Relaxed structures: TiCu6Al6

One point defect at a time was put into TiCu6Al6: Cu-on-Al antisite (site 1 of 3); Cu vacancy (site 1 of 2). The perfect cell has 26 atoms. Its lattice was held, and the atoms relaxed.

A neutral Cu-on-Al antisite (site 1 of 3) in TiCu6Al6 (C2/m), 26-atom cell, relaxed in r2SCAN:
26
Lattice="-2.4842 4.1877 4.2247 2.4842 -4.1877 4.2247 7.4527 4.1877 -4.2247" pbc="T T T"
Cu 2.473 1.961 0
Cu 7.464 1.973 0
Al 4.971 2.846 0
Al 4.979 5.544 0
Al 2.449 4.175 1.339
Al 7.452 -0.001 1.535
Al 2.484 -0.015 1.551
Cu 3.718 -2.102 2.128
Cu 6.206 -2.088 2.112
Cu -1.228 2.073 2.098
Cu 1.234 2.085 2.096
Cu 3.722 2.1 2.112
Cu 6.21 2.089 2.113
Cu 3.726 6.277 2.112
Al 0 4.173 2.674
Al 4.968 4.187 2.69
Al 0.036 -0.017 2.881
Al 4.934 -0.013 2.886
Ti 2.487 -4.111 4.225
Cu 2.477 -1.204 4.225
Al 2.476 1.314 4.225
Cu 0.003 2.206 4.225
Cu 4.969 2.206 4.225
Ti 2.478 4.165 4.225
Al 0.036 -0.017 5.568
Cu -1.228 2.073 6.351

A neutral Cu-on-Al antisite (site 1 of 3) in TiCu6Al6 (C2/m), 26-atom cell, relaxed in PBEsol:
26
Lattice="-2.4829 4.1745 4.2191 2.4829 -4.1745 4.2191 7.4488 4.1746 -4.2191" pbc="T T T"
Cu 2.47 1.967 0
Cu 7.461 1.982 0
Al 4.967 2.833 0
Al 4.978 5.539 0
Al 2.445 4.162 1.346
Al 2.483 -0.016 1.526
Al 7.448 -0.001 1.506
Cu 3.715 -2.097 2.127
Cu 6.202 -2.08 2.11
Cu -1.225 2.063 2.093
Cu 1.232 2.078 2.092
Cu 3.719 2.095 2.11
Cu 6.207 2.083 2.109
Cu 3.724 6.257 2.11
Al 0 4.158 2.693
Al 4.965 4.173 2.713
Al 0.038 -0.019 2.869
Al 4.928 -0.013 2.874
Ti 2.487 -4.083 4.219
Cu 2.477 -1.211 4.219
Al 2.474 1.313 4.219
Cu 0.004 2.185 4.219
Cu 4.965 2.183 4.219
Ti 2.476 4.151 4.219
Al 0.038 -0.019 5.569
Cu -1.225 2.063 6.345

A neutral Cu vacancy (site 1 of 2) in TiCu6Al6 (C2/m), 26-atom cell, relaxed in r2SCAN:
25
Lattice="-2.4842 4.1877 4.2247 2.4842 -4.1877 4.2247 7.4527 4.1877 -4.2247" pbc="T T T"
Ti 5.004 0.028 0
Ti 9.907 0.037 0
Cu 2.479 1.988 0
Cu 7.458 1.993 0
Al 4.974 2.861 0
Al 4.997 5.546 0
Al 2.48 -0.054 1.415
Al 2.461 4.184 1.357
Al 7.46 0.006 1.52
Cu 6.195 -2.092 2.11
Cu 1.231 2.09 2.147
Cu 3.711 2.096 2.114
Cu 6.217 2.097 2.118
Cu 3.733 6.285 2.107
Cu -1.222 2.089 2.155
Al 4.976 4.194 2.705
Al -0.004 4.133 2.809
Al 0.027 0.011 2.88
Al 4.945 -0.004 2.868
Al 2.48 -1.33 4.225
Al 2.443 1.361 4.225
Cu 4.961 2.189 4.225
Al 0.027 0.011 5.57
Cu -1.222 2.089 6.295
Cu 1.231 2.09 6.302

A neutral Cu vacancy (site 1 of 2) in TiCu6Al6 (C2/m), 26-atom cell, relaxed in PBEsol:
25
Lattice="-2.4829 4.1745 4.2191 2.4829 -4.1745 4.2191 7.4488 4.1746 -4.2191" pbc="T T T"
Ti 5.002 0.028 0
Ti 9.902 0.039 0
Cu 2.48 1.991 0
Cu 7.452 2 0
Al 4.969 2.847 0
Al 5.007 5.541 0
Al 2.481 -0.065 1.389
Al 2.461 4.171 1.364
Al 7.454 0.005 1.495
Cu -1.223 2.082 2.146
Cu 1.231 2.079 2.136
Cu 3.709 2.086 2.112
Cu 6.215 2.092 2.116
Cu 3.732 6.266 2.103
Al 4.971 4.18 2.724
Al -0.002 4.109 2.83
Al 0.025 0.016 2.871
Al 4.944 -0.004 2.855
Al 2.481 -1.329 4.219
Al 2.429 1.368 4.219
Cu 4.958 2.169 4.219
Al 0.025 0.016 5.567
Cu -1.223 2.082 6.293
Cu 1.231 2.079 6.302
Cu 3.709 2.086 6.327
